Relaxed structures: amorphous C84H16 at 2.603 g/cm³

A learned potential made each cell by melting and quenching, and DFT then relaxed it at 0 K.

A cell of the glass, at a fixed density (C95H18), relaxed in r2SCAN+rVV10:
113
Lattice="9.0429 0 0 0 9.0429 0 0 0 9.0429" pbc="T T T"
C 6.767 3.986 0.207
C 8.51 5.6 0.33
C 0.718 5.134 0.357
C 1.818 8.627 0.486
C 3.586 5.575 0.67
C 4.064 1.959 0.782
C 4.85 5.152 0.846
C 5.536 1.732 0.853
C 4.078 7.816 0.902
C 6.524 2.733 0.977
C 0.816 3.83 1.134
C 6.05 0.501 1.232
C 7.597 4.891 1.225
C 3.289 6.745 1.401
C 6.773 7.29 1.389
C 5.427 8.195 1.423
H 0.862 1.155 1.681
C 7.673 2.593 1.707
C 1.384 8.095 1.734
C 7.275 0.41 1.893
C 8.436 3.803 1.912
C 2.048 6.945 1.926
C 3.372 1.607 2.036
C 1.953 3.687 2.086
C 6.774 5.88 2.095
C 5.354 5.376 2.176
C 8.063 1.42 2.263
C 7.695 8.167 2.347
H 4.85 3.294 2.405
C 2.314 2.359 2.524
C 0.365 0.955 2.637
H 4.778 6.208 2.575
C 0.311 8.464 2.675
C 4.994 8.761 2.743
C 3.916 0.575 2.873
C 2.388 4.697 2.863
C 1.674 5.981 2.858
C 4.927 4.174 3.041
C 8.514 3.862 3.435
C 7.074 6.314 3.516
C 1.287 1.845 3.579
H 9.03 4.795 3.564
H 2.997 7.564 3.62
C 3.577 4.502 3.686
C 7.135 7.772 3.715
C 0.866 6.399 3.86
C 0.47 7.762 4.035
C 5.729 8.391 4.003
C 0.278 2.8 4.172
C 5.811 3.927 4.173
H 4.75 6.476 4.201
C 3.436 0.52 4.267
C 7.269 4.113 4.373
C 2.271 1.371 4.607
C 6.984 5.625 4.645
C 3.31 7.981 4.562
C 4.718 7.415 4.733
H 1.294 4.57 4.756
C 8.243 7.974 4.785
C 5.731 0.477 4.995
C 3.757 4.585 5.03
C 0.909 5.542 5.019
C 4.524 1.026 5.159
C 5.081 4.107 5.325
H 0.764 0.556 5.444
C 8.857 2.774 5.479
H 8.998 5.368 5.495
C 7.705 3.496 5.61
C 2.261 7.635 5.566
C 2.548 1.913 5.88
C 7.976 8.882 5.949
C 1.867 6.183 5.995
C 6.676 6.46 5.976
C 6.725 0.617 6.064
C 5.274 7.155 6.063
C 7.945 7.348 6.134
C 3.919 1.732 6.233
H 6.956 1.668 6.168
C 2.916 5.023 6.163
H 2.209 4.183 6.34
C 0.197 0.551 6.375
C 5.66 4.088 6.579
C 0.261 2.095 6.718
C 7.005 3.703 6.787
H 6.734 5.833 6.843
C 2.316 8.407 6.812
C 1.707 2.311 6.896
H 6.231 0.344 7.01
C 1.02 6.208 7.238
C 8.786 6.739 7.227
C 4.69 7.52 7.237
C 1.123 8.956 7.312
C 3.644 5.021 7.429
C 4.342 1.97 7.499
C 4.935 4.576 7.629
C 3.435 8.214 7.62
H 5.371 1.792 7.757
C 7.602 3.602 8.036
C 8.745 2.637 8.099
H 5.243 7.201 8.113
C 2.076 2.534 8.263
C 1.547 5.626 8.391
C 2.906 5.354 8.517
C 8.113 6.633 8.497
H 6.799 8.291 8.463
C 0.873 0.024 8.649
H 8.225 1.784 8.571
C 3.472 2.268 8.602
C 5.521 4.595 8.878
H 8.911 0.207 9
C 0.918 2.865 8.989
C 7.146 7.423 9.002
C 3.167 8.409 9.031

A cell of the glass, at a fixed density (C94H18), relaxed in r2SCAN+rVV10:
112
Lattice="9.0116 0 0 0 9.0116 0 0 0 9.0116" pbc="T T T"
C 0.428 5.368 0.031
C 7.544 8.639 0.009
C 3.473 4.425 0.142
C 0.108 6.778 0.074
C 8.49 0.57 0.325
C 4.915 4.648 0.346
C 3.315 8.641 0.375
H 6.721 3.557 0.645
H 4.67 2.177 0.75
C 0.769 2.544 0.843
C 2.06 8.239 0.837
C 1.387 4.878 0.942
C 2.765 5.279 0.909
C 8.641 1.756 1.115
C 5.027 5.669 1.214
C 5.483 0.084 1.286
H 3.63 7.139 1.344
C 4.163 0.053 1.408
C 1.121 3.632 1.639
H 7.697 4.921 1.627
C 3.695 6.117 1.623
H 6.483 7.189 1.7
C 6.041 6.273 2.092
C 7.894 2.254 2.234
C 1.867 8.346 2.235
H 3.491 2.877 2.404
C 6.087 0.585 2.535
C 6.463 2.022 2.469
C 7.123 5.3 2.48
H 1.076 6.344 2.452
H 7.026 0.078 2.722
C 3.758 0.263 2.744
C 5.694 3.096 2.749
C 0.82 3.607 3.012
C 2.425 0.413 3.082
C 4.239 3.234 3.113
C 3.772 6.075 3.092
C 1.424 7.188 3.061
C 8.526 3.069 3.164
C 6.441 4.245 3.335
C 5.239 6.484 3.41
C 7.926 5.906 3.538
C 4.982 0.218 3.627
C 0.247 7.898 3.616
C 4.014 4.666 3.687
C 8.01 7.317 3.702
C 2.689 6.789 3.923
C 0.408 0.166 4.125
C 1.463 4.323 4.125
C 1.66 0.82 4.191
C 7.613 3.702 4.154
C 5.447 5.111 4.175
C 5.484 7.741 4.218
H 3.065 7.755 4.226
C 6.966 7.982 4.364
C 4.268 2.559 4.483
C 4.515 1.13 4.74
C 2.922 4.532 4.695
C 8.185 4.988 4.726
H 5.252 2.896 4.809
H 7.243 2.997 4.894
C 8.526 0.691 5.022
C 0.636 4.997 4.952
C 7.326 0.042 5.22
C 2.719 5.976 5.238
C 1.505 1.705 5.335
C 3.397 3.341 5.543
C 4.935 7.554 5.616
C 5.862 5.207 5.65
H 1.046 7.934 5.725
C 0.184 1.688 5.769
C 7.367 5.486 5.898
C 1.385 5.831 5.922
H 7.495 6.558 5.881
C 4.325 0.767 6.02
C 2.416 2.404 6.214
C 3.727 6.71 6.164
C 6.566 0.332 6.312
C 5.182 6.321 6.385
C 0.869 7.145 6.45
C 5.243 8.705 6.5
C 8.619 2.675 6.628
C 5.543 4.096 6.553
C 4.375 3.515 6.659
H 8.836 7.179 6.712
H 1.609 5.23 6.803
C 3.411 1.475 6.92
C 7.304 2.681 7.027
C 6.631 1.451 7.151
C 0.404 3.585 7.367
C 7.523 5.094 7.444
C 3.099 7.359 7.352
H 2.843 0.735 7.454
C 1.754 3.05 7.471
C 6.599 3.892 7.569
C 5.815 6.788 7.63
C 1.739 7.437 7.592
C 4.027 2.584 7.768
C 8.814 4.631 8.03
C 5.271 8.13 7.952
C 6.984 6.348 8.094
C 5.97 1.321 8.343
C 3.862 8.018 8.288
C 2.878 3.278 8.455
H 2.094 1.249 8.817
C 1.795 2.283 8.821
C 5.135 2.384 8.806
C 7.883 7.252 8.771
H 0.429 0.335 8.896
C 5.935 3.677 8.916
C 1.293 7.576 8.918
C 6.08 8.99 8.961

A cell of the glass, at a fixed density (C95H18), relaxed in r2SCAN+rVV10:
113
Lattice="9.0429 0 0 0 9.0429 0 0 0 9.0429" pbc="T T T"
C 0.34 1.77 0.026
C 7.606 8.386 0.062
H 5.708 0.238 0.162
H 6.454 5.382 0.188
C 6.748 0.618 0.263
C 3.478 0.665 0.345
C 0.621 3.081 0.439
C 3.606 4.539 0.474
C 9.009 8.549 0.601
C 2.28 5.164 0.685
C 6.208 3.418 0.809
C 0.671 7.372 0.759
C 3.578 3.069 0.867
H 5.984 7.286 0.891
C 0.389 0.772 1.028
C 6.016 4.876 1.041
C 4.203 6.951 1.025
H 7.558 6.559 1.123
C 7.036 7.496 1.137
C 4.573 5.42 1.336
C 6.8 1.21 1.648
H 8.861 5.297 1.634
C 3.795 0.32 1.66
C 6.471 2.548 1.829
C 0.577 3.416 1.814
H 6.625 5.129 1.901
C 1.402 7.049 1.872
C 1.895 5.629 1.988
C 4.169 7.99 1.985
C 3.625 2.759 2.22
C 0.582 4.831 2.265
C 0.57 1.07 2.418
C 7.205 8.081 2.473
C 3.835 1.379 2.596
C 7.112 0.378 2.726
C 0.237 2.445 2.748
H 6.4 2.904 2.841
C 4.316 5.299 2.836
C 2.864 5.256 3.086
C 3.608 3.895 3.237
C 1.009 7.611 3.174
C 4.834 7.735 3.226
C 0.89 0.104 3.42
C 7.563 7.031 3.413
C 5.237 6.354 3.475
C 8.855 6.7 3.512
H 1.755 2.447 3.67
C 0.156 5.228 3.667
C 6.562 6.085 3.819
H 2.966 7.824 3.807
C 4.391 1.044 3.859
C 8.492 2.863 3.872
C 8.143 4.252 4.008
C 7.136 0.78 4.126
C 2.102 7.291 4.149
C 5.016 8.824 4.089
H 5.428 3.526 4.25
C 6.946 4.827 4.359
C 2.436 5.847 4.388
C 7.744 1.878 4.623
C 2.173 2.493 4.65
C 3.449 3.235 4.653
C 1.32 0.322 4.751
C 4.402 2.037 4.824
C 1.121 5.227 4.876
C 5.895 4.109 5.043
C 6.212 8.936 4.968
H 1.257 4.19 5.199
H 6.669 7.967 5.179
C 1.645 8.033 5.341
C 1.892 1.435 5.458
C 3.43 5.625 5.517
C 3.561 4.157 5.822
C 4.838 4.875 5.813
C 5.157 1.894 6.028
C 7.523 2.274 6.037
C 0.429 6.011 5.962
C 6.258 3.093 6.105
C 0.499 7.371 6.065
C 5.881 0.566 6.256
H 7.501 5.292 6.337
C 2.698 7.933 6.339
C 3.214 6.643 6.564
C 2.472 1.283 6.814
C 8.619 8.17 6.797
C 7.11 1.085 6.924
H 4.587 2.052 6.921
C 8.664 2.752 6.878
C 8.453 5.353 6.859
H 5.281 8.954 6.888
C 8.477 0.465 7.027
H 2.023 4.165 7.134
C 3.039 3.811 7.173
C 2.819 8.978 7.226
C 8.888 4.003 7.335
C 5.253 4.914 7.304
C 6.1 3.718 7.397
H 6.572 7.431 7.386
C 2.959 2.347 7.623
H 5.756 5.843 7.568
C 0.063 1.625 7.663
C 3.526 6.288 7.836
C 7.591 7.555 7.776
C 3.88 4.829 8.042
C 8.312 6.296 8.03
C 6.795 1.638 8.277
C 6.354 2.94 8.511
C 0.638 4.062 8.475
C 3.37 8.656 8.473
C 1.235 5.259 8.849
C 3.7 7.294 8.798
C 0.35 6.341 8.865
C 3.362 2.035 8.958

A cell of the glass, at a fixed density (C95H18), relaxed in r2SCAN+rVV10:
113
Lattice="9.0429 0 0 0 9.0429 0 0 0 9.0429" pbc="T T T"
C 6.023 0.617 0.245
C 3.199 2.751 0.227
C 6.787 2.964 0.173
C 8.891 8.375 0.229
C 5.334 5.311 0.307
C 7.945 2.024 0.635
H 3.25 5.201 0.613
C 0.548 4.562 0.658
C 8.976 5.875 0.745
C 4.675 0.91 0.967
H 2.641 0.398 1.108
C 3.617 8.922 1.071
C 7.161 0.863 1.206
C 8.038 8.668 1.314
C 6.414 3.625 1.449
C 5.699 4.76 1.537
C 3.062 2.883 1.648
C 0.573 3.57 1.84
H 1.649 6.928 1.753
C 8.364 6.245 1.921
C 8.46 2.608 1.988
C 1.757 2.6 2.114
H 6.596 7.43 2.177
C 4.943 1.44 2.338
C 2.403 6.37 2.28
C 7.704 7.552 2.251
C 3.958 8.283 2.379
C 6.438 1.528 2.486
C 7.121 3.032 2.539
C 4.11 2.603 2.583
C 3.611 7.004 2.64
C 5.547 5.383 2.764
C 2.227 5.161 2.9
C 1.325 1.556 2.96
C 8.954 1.579 2.957
C 0.814 4.504 3.03
C 8.85 5.6 3.022
C 4.483 0.314 3.391
C 4.465 6.09 3.375
C 3.482 4.726 3.591
C 6.75 0.855 3.716
C 4.098 3.383 3.702
C 7.229 3.907 3.705
C 8.16 0.897 3.841
C 6.4 4.973 3.771
C 8.007 7.62 3.8
C 1.926 0.565 3.877
C 8.788 6.463 4.099
C 5.697 0.17 4.276
H 7.037 7.526 4.284
C 3.31 0.648 4.36
C 0.61 4.015 4.463
C 1.119 8.74 4.546
C 8.702 8.79 4.504
C 8.158 3.763 4.822
H 2.299 2.813 4.924
C 6.191 5.759 4.899
C 4.853 6.254 4.85
H 8.174 2.709 5.022
C 0.746 6.394 5.036
C 1.247 2.91 5.139
C 4.569 3.573 5.099
C 3.838 4.913 5.05
H 2.538 7.311 5.099
C 1.303 5.17 5.178
C 1.546 7.6 5.422
H 8.369 8.696 5.546
H 7.48 1.399 5.573
C 3.479 0.874 5.692
C 2.624 5.126 5.743
C 5.528 8.636 5.679
C 4.67 7.373 5.843
H 3.655 7.7 5.918
C 7.753 4.44 6.084
C 6.859 5.524 6.077
H 6.509 8.418 6.095
C 5.213 3.171 6.244
C 0.864 2.513 6.371
C 4.784 0.731 6.502
H 2.912 2.965 6.524
C 7.35 1.525 6.626
C 5.831 1.917 6.875
C 1.349 7.789 6.909
C 2.547 0.977 6.99
H 5.089 3.941 6.997
C 2.723 5.484 7.013
H 7.473 0.548 7.08
C 2.167 2.434 7.108
C 8.576 2.401 7.189
C 6.238 5.963 7.231
C 4.969 6.739 7.202
C 7.969 3.766 7.259
C 1.344 0.062 7.397
C 1.494 5.447 7.736
C 3.864 5.851 7.678
C 3.806 0.651 7.823
C 0.913 6.737 7.791
H 7.066 8.037 8.169
C 7.183 4.087 8.347
C 5.015 7.777 8.267
C 0.407 0.364 8.422
C 5.749 1.982 8.442
C 2.229 3.162 8.404
C 6.376 5.22 8.373
H 2.907 7.755 8.398
C 8.971 1.774 8.588
C 1.366 4.367 8.611
C 6.133 8.4 8.566
C 3.736 8.384 8.67
C 4.259 1.783 8.859
H 0.822 2.312 8.92
C 0.186 6.994 8.942
C 4.043 5.495 8.998

A cell of the glass, at a fixed density (C94H18), relaxed in r2SCAN+rVV10:
112
Lattice="9.0116 0 0 0 9.0116 0 0 0 9.0116" pbc="T T T"
C 0.084 6.796 0.009
C 8.985 4.202 0.101
C 6.346 4.635 0.143
C 6.172 7.096 0.078
C 2.85 1.152 0.203
C 7.514 2.391 0.209
C 6.329 1.738 0.319
C 8.924 1.89 0.393
C 0.653 5.5 0.395
C 2.827 8.683 0.474
C 6.151 0.313 0.612
C 2.201 5.767 0.583
C 2.915 4.438 0.713
H 8.592 8.643 0.841
C 1.96 3.325 1.056
C 8.624 7.602 1.091
C 2.599 2.016 1.413
C 5.654 7.202 1.377
C 0.021 4.588 1.519
H 3.615 4.582 1.537
C 6.549 5.058 1.599
C 2.254 8.066 1.607
C 5.629 8.585 1.741
C 0.168 1.469 1.836
C 2.166 6.658 1.758
H 4.301 3.168 1.944
H 4.47 1.484 2.147
C 7.798 5.071 2.142
C 5.635 6.102 2.212
C 1.608 1.297 2.256
C 3.778 2.302 2.294
C 1.118 3.775 2.297
C 8.327 7.353 2.42
C 8.11 0.785 2.576
H 5.676 3.777 2.709
C 2.015 8.975 2.69
C 0.782 2.362 2.878
C 1.941 6.067 3
C 8.033 6.159 3.09
C 5.332 8.836 3.104
C 8.249 8.526 3.176
C 7.216 1.592 3.257
C 1.639 4.741 3.295
C 5.146 6.262 3.547
C 5.88 1.126 3.793
C 3.619 2.335 3.811
C 5.673 3.765 3.799
C 7.832 2.7 3.946
C 4.9 7.703 3.904
C 2.242 8.412 3.881
H 3.328 1.323 4.017
C 2.011 7.008 4.044
C 7.12 3.797 4.235
C 0.255 2.206 4.271
C 5.068 2.41 4.266
C 4.984 5.043 4.361
C 7.746 6.164 4.457
C 8.199 8.553 4.564
H 6.126 0.677 4.748
C 1.724 4.336 4.695
C 2.778 3.154 4.872
C 1.255 2.962 5.131
C 7.469 4.937 5.065
C 4.205 8.034 5.13
C 7.764 7.383 5.223
C 2.816 8.81 5.177
C 8.825 0.728 5.28
C 1.655 6.776 5.311
H 2.81 0.838 5.462
C 4.385 4.902 5.642
C 5.065 2.537 5.798
C 1.446 5.406 5.768
C 3.794 3.401 6.05
H 5.904 3.174 6.076
H 0.422 5.277 6.121
C 1.813 8.05 6.062
C 7.893 1.489 6.188
C 0.741 0.062 6.34
C 4.365 7.389 6.355
C 5.371 1.264 6.516
C 0.825 2.919 6.528
C 7.368 4.866 6.469
C 7.203 7.348 6.543
C 6.66 0.823 6.615
C 4.28 5.966 6.565
C 8.377 2.648 6.669
H 2.029 5.238 6.663
H 1.259 0.844 6.886
H 2.15 7.813 7.048
C 6.993 6.068 7.143
H 0.043 8.638 7.054
C 7.585 3.731 7.215
C 4.346 0.667 7.329
C 6.864 8.522 7.267
C 4.063 8.332 7.436
C 3.179 3.111 7.513
C 1.628 3.013 7.601
C 3.723 5.591 7.806
H 8.357 6.656 8.239
C 3.888 1.754 8.26
C 3.729 4.242 8.414
C 6.41 5.946 8.398
H 0.854 7.377 8.502
C 3.305 7.836 8.53
H 1.942 1.219 8.604
C 3.043 6.462 8.585
C 6.46 8.388 8.598
C 7.549 3.802 8.684
H 0.053 1.003 8.777
C 5.146 2.446 8.848
C 5.121 3.783 8.777
C 0.915 3.057 8.968
